Relaxed structures from a DFT study of these cases:
- the reaction O-H* + Hf(NMe2)4 → O-Hf(NMe2)3* + HNMe2 (Hf(NMe2)4 = tetrakis(dimethylamido)hafnium) at a full inhibitor layer of (dimethylamino)trimethylsilane (bound by SiMe3(NMe2) + H* → SiC3H9* + C2H7N; 2.0 per nm²), less one molecule per cell, on β-Si3N4(0001) with 6.0 OH and 6.0 NH per nm²
- the reaction N-H* + Hf(NMe2)4 → N-Hf(NMe2)3* + HNMe2 (Hf(NMe2)4 = tetrakis(dimethylamido)hafnium) at a full inhibitor layer of (dimethylamino)trimethylsilane (bound by SiMe3(NMe2) + H* → SiC3H9* + C2H7N; 2.0 per nm²), less one molecule per cell, on β-Si3N4(0001) with 6.0 OH and 6.0 NH per nm²
- tetrakis(dimethylamido)hafnium adsorbed on a full inhibitor layer of (dimethylamino)trimethylsilane (bound by SiMe3(NMe2) + H* → SiC3H9* + C2H7N; 2.0 per nm²), less one molecule per cell, on β-Si3N4(0001) with 6.0 OH and 6.0 NH per nm²
- the reaction O-[C3H9Si]* + Hf(NMe2)4 → O-Hf(NMe2)3* + [C3H9Si]NMe2 (Hf(NMe2)4 = tetrakis(dimethylamido)hafnium) at a full inhibitor layer of (dimethylamino)trimethylsilane (bound by SiMe3(NMe2) + H* → SiC3H9* + C2H7N; 2.0 per nm²), less one molecule per cell, on β-Si3N4(0001) with 6.0 OH and 6.0 NH per nm²
- the reaction O-[C3H9Si]* + Hf(NMe2)4 → O-Hf(NMe2)3* + [C3H9Si]NMe2 (Hf(NMe2)4 = tetrakis(dimethylamido)hafnium) at a full inhibitor layer of (dimethylamino)trimethylsilane (bound by SiMe3(NMe2) + H* → SiC3H9* + C2H7N; 2.0 per nm²) on β-Si3N4(0001) with 6.0 OH and 6.0 NH per nm²
- the reaction O-H* + Hf(NMe2)4 → O-Hf(NMe2)3* + HNMe2 (Hf(NMe2)4 = tetrakis(dimethylamido)hafnium) at a full inhibitor layer of (dimethylamino)trimethylsilane (bound by SiMe3(NMe2) + H* → SiC3H9* + C2H7N; 2.0 per nm²) on β-Si3N4(0001) with 6.0 OH and 6.0 NH per nm²
- tetrakis(dimethylamido)hafnium adsorbed on a full inhibitor layer of (dimethylamino)trimethylsilane (bound by SiMe3(NMe2) + H* → SiC3H9* + C2H7N; 2.0 per nm²) on β-Si3N4(0001) with 6.0 OH and 6.0 NH per nm²
- the reaction N-H* + Hf(NMe2)4 → N-Hf(NMe2)3* + HNMe2 (Hf(NMe2)4 = tetrakis(dimethylamido)hafnium) at a full inhibitor layer of (dimethylamino)trimethylsilane (bound by SiMe3(NMe2) + H* → SiC3H9* + C2H7N; 2.0 per nm²) on β-Si3N4(0001) with 6.0 OH and 6.0 NH per nm²

They can include metastable forms and reference structures, such as a clean host or a free molecule. Learned potentials proposed many of the starting structures, and made any amorphous part.

A slab (C6H52N60O9Si47), relaxed in r2SCAN+rVV10 with the first 60 atoms held:
174
Lattice="13.1581 0 0 -6.5791 11.3953 0 0 0 25" pbc="T T F"
H 10.907 0.976 6
H 6.859 1.361 6
H 1.971 1.461 6
H 4.328 4.775 6
H 0.28 5.159 6
H 8.55 5.26 6
H -2.251 8.573 6
H 6.859 8.958 6
H 1.971 9.058 6
H 4.546 1.866 6.36
H -0.657 2.727 6.36
H 9.269 3.005 6.359
H -2.033 5.664 6.36
H 5.922 6.525 6.36
H 2.689 6.803 6.359
H 4.546 9.463 6.36
H -0.657 10.323 6.36
H -3.89 10.602 6.359
N 8.772 0 7.197
Si 10.487 0.212 7.197
Si 7.731 1.379 7.197
Si 1.52 2.207 7.197
N -0.203 2.392 7.197
N 4.609 2.426 7.197
N 8.752 2.779 7.197
N 2.193 3.798 7.197
Si 3.908 4.011 7.197
Si 1.152 5.177 7.197
Si 8.099 6.006 7.197
N -1.97 6.225 7.197
N 6.376 6.191 7.197
N 2.173 6.577 7.197
N -4.386 7.597 7.197
Si -2.672 7.809 7.197
Si 7.731 8.975 7.197
Si 1.52 9.804 7.197
N -0.203 9.989 7.197
N 4.609 10.023 7.197
N -4.406 10.375 7.197
N 4.386 0 8.649
N 10.985 1.02 8.649
N 1.97 1.372 8.649
N 6.783 1.406 8.649
Si 5.059 1.591 8.649
Si -1.152 2.42 8.649
Si 9.251 3.586 8.649
N -2.193 3.799 8.649
N 4.406 4.818 8.649
N 0.203 5.205 8.649
N 8.549 5.171 8.649
Si -1.52 5.389 8.649
Si 5.427 6.218 8.649
Si 2.672 7.384 8.649
N 4.386 7.597 8.649
N -2.173 8.617 8.649
N 1.97 8.969 8.649
N 6.782 9.003 8.649
Si 5.059 9.188 8.649
Si -1.152 10.017 8.649
Si -3.908 11.183 8.649
N 8.774 -0.001 10.112
Si 10.492 0.202 10.099
Si 7.738 1.384 10.097
Si 1.512 2.213 10.099
N -0.218 2.391 10.101
N 4.617 2.417 10.101
N 8.761 2.788 10.099
N 2.189 3.804 10.116
Si 3.909 4.003 10.095
Si 1.157 5.192 10.1
Si 8.084 6.006 10.097
N -1.966 6.206 10.105
N 6.36 6.192 10.097
N 2.183 6.591 10.097
N 8.773 7.593 10.118
Si -2.667 7.796 10.103
Si 7.74 8.983 10.094
Si 1.51 9.805 10.092
N -0.216 9.986 10.101
N 4.621 10.013 10.101
N -4.4 10.388 10.101
N 1.999 1.404 11.546
N 6.798 1.391 11.549
N 4.383 4.828 11.534
N 8.522 5.168 11.549
N 1.99 8.981 11.531
N 6.794 8.983 11.536
N 10.98 1.004 11.555
Si 5.074 1.583 11.563
Si -1.151 2.4 11.57
Si 9.241 3.595 11.562
N 0.217 5.233 11.555
Si -1.505 5.384 11.572
Si 5.412 6.209 11.555
Si 2.674 7.399 11.555
N -2.188 8.6 11.56
Si 5.084 9.186 11.561
Si -1.168 10.003 11.562
Si -3.911 11.204 11.563
N -2.193 11.392 11.632
N 10.963 3.792 11.678
N 4.39 7.603 11.667
N -0.117 2.391 12.925
N 4.622 2.491 12.934
N -0.147 9.972 12.927
N -4.46 10.343 12.929
Si 10.478 0.225 13.013
Si 7.72 1.324 13.004
Si 1.57 2.223 13.008
N 8.729 2.719 12.965
Si 3.914 4.029 13.005
Si 1.151 5.157 13.019
Si 8.106 6.009 13.009
N -2.02 6.249 12.98
N 6.403 6.205 12.968
N 2.179 6.541 12.969
Si -2.701 7.834 13.024
Si 7.727 8.959 13.003
Si 1.535 9.794 12.991
N 4.589 10.048 12.982
N 2.199 11.371 13.13
N 2.215 3.815 13.153
N 8.759 7.588 13.151
H 9.508 2.635 13.616
H -2.499 5.62 13.625
H 2.961 6.433 13.614
H 6.102 6.93 13.62
H 4.101 9.418 13.618
H 4.969 2.086 13.798
H -0.563 2.75 13.759
H -0.671 9.851 13.784
H -4.147 10.746 13.804
H 8.412 4.217 14.208
H 5.291 5.178 14.244
H -0.574 5.761 14.194
H 1.872 8.013 14.199
H 6.03 9.572 14.211
O 10.913 1.121 14.292
O 4.375 4.868 14.333
O 0.184 5.166 14.335
O 8.616 5.162 14.318
O -2.19 8.676 14.316
O 6.742 8.915 14.311
O 2.028 8.969 14.32
O 2.024 1.376 14.353
O 6.768 1.375 14.352
H 6.885 0.605 14.917
H 2.508 1.926 14.974
H 0.196 0.352 15.858
Si 11.035 1.185 15.944
H -0.94 3.389 15.934
H 10.467 3.597 15.987
Si -2.267 8.701 15.973
H 0.113 9.454 16.066
H -3.952 10.512 16.149
H -2.91 6.33 16.18
H -4.737 8.935 16.159
H -1.024 10.815 16.238
H 2.62 10.959 16.322
H 8.608 1.232 16.423
C 11.294 2.982 16.356
H -1.156 6.509 16.363
H 5.686 10.466 16.398
C 12.477 0.14 16.475
C -3.863 9.484 16.515
C -0.834 9.771 16.513
C -2.122 6.958 16.606
C 9.438 0.569 16.682
H 11.342 3.129 17.438
H 12.742 0.342 17.517
H -3.913 9.526 17.607
H -0.71 9.748 17.599
H -2.234 6.928 17.693
H 9.499 0.53 17.773

A slab (C6H52N60O9Si47), relaxed in r2SCAN+rVV10 with the first 60 atoms held:
174
Lattice="13.1581 0 0 -6.5791 11.3953 0 0 0 25" pbc="T T F"
H 10.907 0.976 6
H 6.859 1.361 6
H 1.971 1.461 6
H 4.328 4.775 6
H 0.28 5.159 6
H 8.55 5.26 6
H -2.251 8.573 6
H 6.859 8.958 6
H 1.971 9.058 6
H 4.546 1.866 6.36
H -0.657 2.727 6.36
H 9.269 3.005 6.359
H -2.033 5.664 6.36
H 5.922 6.525 6.36
H 2.689 6.803 6.359
H 4.546 9.463 6.36
H -0.657 10.323 6.36
H -3.89 10.602 6.359
N 8.772 0 7.197
Si 10.487 0.212 7.197
Si 7.731 1.379 7.197
Si 1.52 2.207 7.197
N -0.203 2.392 7.197
N 4.609 2.426 7.197
N 8.752 2.779 7.197
N 2.193 3.798 7.197
Si 3.908 4.011 7.197
Si 1.152 5.177 7.197
Si 8.099 6.006 7.197
N -1.97 6.225 7.197
N 6.376 6.191 7.197
N 2.173 6.577 7.197
N -4.386 7.597 7.197
Si -2.672 7.809 7.197
Si 7.731 8.975 7.197
Si 1.52 9.804 7.197
N -0.203 9.989 7.197
N 4.609 10.023 7.197
N -4.406 10.375 7.197
N 4.386 0 8.649
N 10.985 1.02 8.649
N 1.97 1.372 8.649
N 6.783 1.406 8.649
Si 5.059 1.591 8.649
Si -1.152 2.42 8.649
Si 9.251 3.586 8.649
N -2.193 3.799 8.649
N 4.406 4.818 8.649
N 0.203 5.205 8.649
N 8.549 5.171 8.649
Si -1.52 5.389 8.649
Si 5.427 6.218 8.649
Si 2.672 7.384 8.649
N 4.386 7.597 8.649
N -2.173 8.617 8.649
N 1.97 8.969 8.649
N 6.782 9.003 8.649
Si 5.059 9.188 8.649
Si -1.152 10.017 8.649
Si -3.908 11.183 8.649
N 8.77 0.002 10.116
Si 10.49 0.2 10.102
Si 7.739 1.391 10.099
Si 1.507 2.208 10.097
N -0.219 2.391 10.1
N 4.617 2.41 10.103
N 8.764 2.791 10.097
N 2.191 3.799 10.122
Si 3.911 3.997 10.1
Si 1.158 5.189 10.099
Si 8.089 6.008 10.096
N -1.961 6.209 10.104
N 6.361 6.189 10.1
N 2.185 6.587 10.095
N 8.77 7.598 10.117
Si -2.668 7.796 10.102
Si 7.738 8.988 10.099
Si 1.507 9.807 10.095
N -0.22 9.988 10.1
N 4.617 10.008 10.103
N -4.396 10.388 10.097
N 1.972 1.383 11.541
N 8.555 5.184 11.539
N 1.975 8.979 11.535
N 6.797 9.021 11.549
N 10.982 0.999 11.557
N 6.798 1.426 11.55
Si 5.08 1.579 11.566
Si -1.159 2.4 11.567
Si 9.248 3.603 11.557
N 4.401 4.8 11.557
N 0.219 5.227 11.553
Si -1.502 5.384 11.571
Si 5.423 6.201 11.566
Si 2.67 7.401 11.552
N -2.179 8.596 11.557
Si 5.078 9.181 11.567
Si -1.158 9.993 11.568
Si -3.911 11.196 11.559
N -2.191 3.795 11.667
N 4.387 7.593 11.661
N -2.192 11.389 11.666
N -0.137 2.399 12.927
N 6.434 6.174 12.93
N -0.135 9.985 12.925
Si 10.48 0.227 13.024
Si 7.727 1.341 13.018
Si 1.541 2.209 13.007
N 4.578 2.443 12.981
N 8.752 2.727 12.959
Si 3.897 4.018 13.008
Si 1.147 5.144 13.019
Si 8.116 6.007 13.008
N -1.999 6.246 12.991
N 2.179 6.524 12.956
Si -2.681 7.826 13.025
Si 7.72 8.935 13.019
Si 1.545 9.808 13.001
N 4.577 10.041 12.986
N -4.41 10.321 12.96
N 2.201 11.386 13.144
N 2.201 3.79 13.165
N 8.776 7.586 13.152
H 4.096 1.814 13.623
H 9.529 2.652 13.612
H -2.487 5.619 13.632
H 2.964 6.444 13.6
H 4.082 9.413 13.621
H -3.637 10.243 13.617
H -0.59 2.737 13.766
H 5.97 6.426 13.794
H -0.588 10.289 13.777
H 1.854 0.425 14.214
H 6.036 1.984 14.223
H 8.421 4.222 14.209
H -0.566 5.765 14.197
H 1.874 8.014 14.184
H 6.001 9.555 14.18
O 10.942 1.112 14.299
O 2.063 1.371 14.315
O 6.77 1.357 14.342
O 4.378 4.917 14.31
O 0.19 5.166 14.341
O 8.632 5.167 14.316
O -2.214 8.721 14.295
O 6.749 8.948 14.328
O 2.072 8.961 14.303
H 3.899 4.694 15.114
H -1.383 3.522 15.945
Si 10.957 1.173 15.963
H 10.011 3.477 16.045
Si -2.218 8.725 15.961
H -3.076 6.406 16.143
H 0.228 9.141 16.128
H -0.667 10.66 16.129
H 0.25 0.919 16.171
H -4.656 9.192 16.153
H -3.715 10.69 16.192
H 8.534 0.748 16.262
H -1.311 6.437 16.305
H 2.863 10.637 16.3
H 6.038 10.738 16.266
C 10.927 2.988 16.386
C -3.734 9.647 16.524
C -0.68 9.627 16.492
C 9.46 0.288 16.618
C 12.534 0.391 16.562
C -2.234 6.964 16.563
H 10.983 3.135 17.468
H -3.786 9.664 17.616
H -0.62 9.671 17.583
H 9.448 0.306 17.712
H 12.587 0.425 17.654
H -2.329 6.931 17.652

A slab (C14H76HfN64O9Si47), relaxed in r2SCAN+rVV10 with the first 60 atoms held:
211
Lattice="13.1581 0 0 -6.5791 11.3953 0 0 0 27.5" pbc="T T F"
H 10.907 0.976 6
H 6.859 1.361 6
H 1.971 1.461 6
H 4.328 4.775 6
H 0.28 5.159 6
H 8.55 5.26 6
H -2.251 8.573 6
H 6.859 8.958 6
H 1.971 9.058 6
H 4.546 1.866 6.36
H -0.657 2.727 6.36
H 9.269 3.005 6.359
H -2.033 5.664 6.36
H 5.922 6.525 6.36
H 2.689 6.803 6.359
H 4.546 9.463 6.36
H -0.657 10.323 6.36
H -3.89 10.602 6.359
N 8.772 0 7.197
Si 10.487 0.212 7.197
Si 7.731 1.379 7.197
Si 1.52 2.207 7.197
N -0.203 2.392 7.197
N 4.609 2.426 7.197
N 8.752 2.779 7.197
N 2.193 3.798 7.197
Si 3.908 4.011 7.197
Si 1.152 5.177 7.197
Si 8.099 6.006 7.197
N -1.97 6.225 7.197
N 6.376 6.191 7.197
N 2.173 6.577 7.197
N -4.386 7.597 7.197
Si -2.672 7.809 7.197
Si 7.731 8.975 7.197
Si 1.52 9.804 7.197
N -0.203 9.989 7.197
N 4.609 10.023 7.197
N -4.406 10.375 7.197
N 4.386 0 8.649
N 10.985 1.02 8.649
N 1.97 1.372 8.649
N 6.783 1.406 8.649
Si 5.059 1.591 8.649
Si -1.152 2.42 8.649
Si 9.251 3.586 8.649
N -2.193 3.799 8.649
N 4.406 4.818 8.649
N 0.203 5.205 8.649
N 8.549 5.171 8.649
Si -1.52 5.389 8.649
Si 5.427 6.218 8.649
Si 2.672 7.384 8.649
N 4.386 7.597 8.649
N -2.173 8.617 8.649
N 1.97 8.969 8.649
N 6.782 9.003 8.649
Si 5.059 9.188 8.649
Si -1.152 10.017 8.649
Si -3.908 11.183 8.649
Si 10.49 0.198 10.098
Si 7.739 1.387 10.099
Si 1.509 2.21 10.094
N -0.219 2.394 10.096
N 4.623 2.416 10.103
N 8.762 2.791 10.099
N 2.189 3.8 10.127
Si 3.913 4.001 10.119
Si 1.159 5.188 10.093
Si 8.088 6.007 10.097
N -1.966 6.21 10.1
N 6.359 6.187 10.105
N 2.185 6.584 10.091
N 8.769 7.599 10.117
Si -2.67 7.798 10.1
Si 7.739 8.99 10.098
Si 1.508 9.804 10.092
N -0.218 9.982 10.098
N 4.618 10.007 10.102
N -4.393 10.388 10.094
N 2.193 11.393 10.112
N 1.975 1.384 11.535
N 0.212 5.233 11.541
N 8.569 5.194 11.541
Si 2.675 7.396 11.545
N 1.971 8.969 11.53
Si -3.893 11.206 11.546
N 10.985 0.999 11.553
N 6.806 1.415 11.552
Si 5.087 1.588 11.567
Si -1.16 2.401 11.559
Si 9.241 3.605 11.558
N 4.381 4.799 11.587
Si -1.512 5.38 11.561
Si 5.413 6.185 11.571
N 4.388 7.589 11.648
N -2.18 8.593 11.559
N 6.8 9.023 11.55
Si 5.08 9.172 11.56
Si -1.156 9.994 11.564
N -2.179 11.391 11.649
N 10.961 3.792 11.665
N -0.133 2.412 12.911
N 6.417 6.149 12.94
N -0.137 9.978 12.925
N -4.372 10.324 12.941
Si 10.479 0.217 13.009
Si 7.725 1.337 13.02
Si 1.549 2.216 12.997
N 4.582 2.445 12.956
N 8.741 2.733 12.97
Si 1.146 5.139 12.992
Si 8.097 6.011 13.009
N -2.015 6.238 12.986
N 2.188 6.519 12.958
Si -2.694 7.822 13.02
Si 7.727 8.968 13.018
Si 1.544 9.802 12.991
N 4.576 10.031 12.978
Si 3.935 4.019 13.095
N 2.206 11.377 13.115
N 2.202 3.798 13.192
N 8.758 7.593 13.162
H 9.525 2.65 13.615
H -2.525 5.609 13.608
H 2.995 6.389 13.568
H 4.074 9.403 13.607
H -3.604 10.259 13.605
H 4.339 1.816 13.714
H -0.586 2.735 13.756
H 5.903 5.976 13.8
H -0.588 10.29 13.775
H -0.606 5.764 14.113
H 1.901 7.986 14.105
H 5.992 9.671 14.09
H 1.799 0.407 14.182
H 8.424 4.217 14.189
O 10.948 1.085 14.299
O 1.991 1.354 14.317
O 0.161 5.183 14.304
O 8.61 5.166 14.317
O -2.212 8.686 14.31
O 2.067 8.935 14.284
O 6.77 9.123 14.322
O 6.84 1.253 14.379
O 4.386 4.777 14.448
H 6.352 2.011 14.75
H 2.126 4.573 15.369
H 5.383 7.165 15.403
H 4.707 0.704 15.565
H 7.127 7.13 15.651
H 2.925 6.781 15.932
Si 10.95 1.06 15.959
H 3.46 1.875 15.964
H -1.951 3.527 15.988
H -3.135 6.27 16.036
Si -2.22 8.58 15.969
H 8.717 0.005 16.104
H 0.259 1.227 16.084
H 9.51 3.077 16.171
H -1.372 6.254 16.207
C 6.161 7.036 16.158
H 0.236 8.858 16.152
H -4.644 9.008 16.238
H -3.748 10.525 16.236
C 4.409 1.45 16.318
N 2.357 4.783 16.34
H 1.194 6.562 16.26
H 3.405 10.205 16.329
H -0.564 10.417 16.252
H 6.315 10.952 16.255
C 12.655 0.587 16.533
N 5.415 2.476 16.511
C 10.53 2.808 16.462
Hf 4.632 4.363 16.541
C 2.199 6.235 16.54
C -2.284 6.79 16.485
C -0.64 9.37 16.558
C -3.725 9.488 16.584
C 3.111 11.231 16.569
H 7.01 1.131 16.843
N 6.039 5.773 16.841
H 0.376 4.305 16.915
H 6.085 7.885 16.857
H 1.542 2.967 17.026
H 4.197 0.895 17.244
C 1.405 4.038 17.178
C 6.541 2.007 17.301
H 7.302 2.786 17.376
H 8.066 5.574 17.396
H 10.607 2.951 17.543
H 12.738 0.665 17.621
H 2.377 6.469 17.59
H -2.387 6.713 17.571
H -0.572 9.345 17.649
H -3.75 9.513 17.677
H 2.992 11.299 17.654
C 7.068 5.64 17.854
H 1.595 4.271 18.223
H 6.23 1.733 18.32
H 6.901 4.751 18.464
H 7.073 6.511 18.529
N 4.23 4.309 18.596
H 3.875 2.241 18.774
H 4.479 6.376 18.886
C 3.865 3.15 19.377
C 4.158 5.487 19.433
H 2.858 3.237 19.822
H 3.138 5.671 19.816
H 4.558 2.996 20.221
H 4.804 5.39 20.322

A slab (C12H69HfN63O9Si47), relaxed in r2SCAN+rVV10 with the first 60 atoms held:
201
Lattice="13.1581 0 0 -6.5791 11.3953 0 0 0 27.5" pbc="T T F"
H 10.907 0.976 6
H 6.859 1.361 6
H 1.971 1.461 6
H 4.328 4.775 6
H 0.28 5.159 6
H 8.55 5.26 6
H -2.251 8.573 6
H 6.859 8.958 6
H 1.971 9.058 6
H 4.546 1.866 6.36
H -0.657 2.727 6.36
H 9.269 3.005 6.359
H -2.033 5.664 6.36
H 5.922 6.525 6.36
H 2.689 6.803 6.359
H 4.546 9.463 6.36
H -0.657 10.323 6.36
H -3.89 10.602 6.359
N 8.772 0 7.197
Si 10.487 0.212 7.197
Si 7.731 1.379 7.197
Si 1.52 2.207 7.197
N -0.203 2.392 7.197
N 4.609 2.426 7.197
N 8.752 2.779 7.197
N 2.193 3.798 7.197
Si 3.908 4.011 7.197
Si 1.152 5.177 7.197
Si 8.099 6.006 7.197
N -1.97 6.225 7.197
N 6.376 6.191 7.197
N 2.173 6.577 7.197
N -4.386 7.597 7.197
Si -2.672 7.809 7.197
Si 7.731 8.975 7.197
Si 1.52 9.804 7.197
N -0.203 9.989 7.197
N 4.609 10.023 7.197
N -4.406 10.375 7.197
N 4.386 0 8.649
N 10.985 1.02 8.649
N 1.97 1.372 8.649
N 6.783 1.406 8.649
Si 5.059 1.591 8.649
Si -1.152 2.42 8.649
Si 9.251 3.586 8.649
N -2.193 3.799 8.649
N 4.406 4.818 8.649
N 0.203 5.205 8.649
N 8.549 5.171 8.649
Si -1.52 5.389 8.649
Si 5.427 6.218 8.649
Si 2.672 7.384 8.649
N 4.386 7.597 8.649
N -2.173 8.617 8.649
N 1.97 8.969 8.649
N 6.782 9.003 8.649
Si 5.059 9.188 8.649
Si -1.152 10.017 8.649
Si -3.908 11.183 8.649
N 8.77 0.001 10.118
Si 10.49 0.2 10.101
Si 7.738 1.39 10.097
Si 1.508 2.211 10.093
N -0.22 2.392 10.099
N 4.617 2.411 10.103
N 8.764 2.79 10.098
N 2.19 3.8 10.117
Si 3.911 3.999 10.104
Si 1.159 5.189 10.099
Si 8.086 6.008 10.095
N -1.962 6.208 10.105
N 6.36 6.191 10.1
N 2.185 6.588 10.096
N -4.387 7.598 10.12
Si -2.667 7.796 10.101
Si 7.739 8.988 10.096
Si 1.508 9.806 10.094
N -0.218 9.988 10.098
N 4.618 10.008 10.104
N -4.392 10.385 10.094
N 1.972 1.381 11.534
N 6.799 1.427 11.549
N 8.553 5.184 11.539
N 1.974 8.977 11.535
N 6.801 9.026 11.549
N 10.981 1 11.558
Si 5.079 1.588 11.568
Si -1.158 2.4 11.566
Si 9.247 3.603 11.557
N 4.4 4.799 11.558
N 0.22 5.23 11.554
Si -1.5 5.383 11.57
Si 5.418 6.195 11.567
Si 2.673 7.398 11.553
N -2.176 8.597 11.557
Si 5.081 9.179 11.566
Si -1.158 9.998 11.563
Si -3.905 11.2 11.55
N 10.966 3.794 11.67
N 4.389 7.593 11.662
N -2.189 11.393 11.662
N -0.136 2.394 12.925
N 6.438 6.193 12.928
N -0.136 9.989 12.921
Si 10.481 0.225 13.021
Si 7.724 1.336 13.013
Si 1.547 2.214 12.997
N 4.583 2.448 12.984
N 8.748 2.727 12.964
Si 3.912 4.034 13.042
Si 1.153 5.142 13.02
Si 8.116 6.015 13.001
N -2 6.244 12.99
N 2.186 6.525 12.963
Si -2.675 7.826 13.024
Si 7.732 8.942 13.011
Si 1.543 9.807 12.998
N 4.583 10.041 12.987
N -4.396 10.322 12.951
N 2.202 3.79 13.148
N 2.202 11.385 13.142
N -4.376 7.59 13.156
H 4.104 1.819 13.628
H 9.533 2.64 13.606
H -2.495 5.618 13.626
H 2.982 6.41 13.59
H 4.081 9.412 13.615
H -3.619 10.246 13.605
H -0.582 2.748 13.762
H 5.971 6.456 13.788
H -0.587 10.305 13.769
H 1.89 8.003 14.147
H 1.862 0.409 14.172
H 6.034 1.967 14.245
H 8.437 4.216 14.171
H -0.571 5.775 14.174
H 6.024 9.594 14.161
O 10.94 1.105 14.304
O 6.767 1.332 14.339
O 2.06 1.355 14.299
O 4.355 4.891 14.334
O 0.182 5.175 14.336
O 8.628 5.164 14.306
O -2.202 8.713 14.299
O 2.064 8.953 14.296
O 6.769 8.986 14.329
H 4.759 8.417 15.662
Si 10.955 1.16 15.964
H -1.368 3.501 15.971
H 10.025 3.475 16.028
H 3.391 7.339 15.968
Si -2.236 8.731 15.962
H 0.248 0.849 16.116
H 7.461 2.859 16.14
H 1.094 3.579 16.115
H -4.562 9.614 16.065
H -0.375 10.369 16.145
H -3.376 10.927 16.139
H 2.682 2.831 16.204
H 7.154 4.595 16.246
H -3.476 6.59 16.169
H 0.235 8.72 16.209
H 8.531 0.723 16.258
Hf 4.444 4.915 16.34
H -1.735 6.327 16.31
H 2.867 10.619 16.289
H 5.994 10.701 16.326
C 10.927 2.975 16.394
C 4.303 7.761 16.414
C -0.584 9.366 16.533
C -3.59 9.906 16.473
C 9.458 0.268 16.616
C 12.53 0.372 16.565
C -2.551 7.003 16.58
H 6.987 7.842 16.692
C 1.981 3.474 16.753
C 7.001 3.638 16.763
N 5.213 6.71 16.837
H 5.737 1.275 17.014
N 5.586 3.38 16.982
N 2.572 4.765 17.058
H 0.767 5.852 17.061
H 3.974 8.387 17.256
C 6.43 7.234 17.417
H 10.959 3.123 17.477
C 5.353 2.106 17.623
H -0.552 9.43 17.625
H -3.686 9.939 17.562
H 9.442 0.279 17.71
H 12.619 0.467 17.651
H 1.692 2.932 17.666
H 7.558 3.69 17.71
C 1.638 5.658 17.703
H -2.631 6.99 17.671
H 4.285 1.948 17.785
H 7.074 6.42 17.754
H 2.114 6.612 17.936
H 6.211 7.871 18.286
H 5.853 2.052 18.6
H 1.266 5.231 18.645
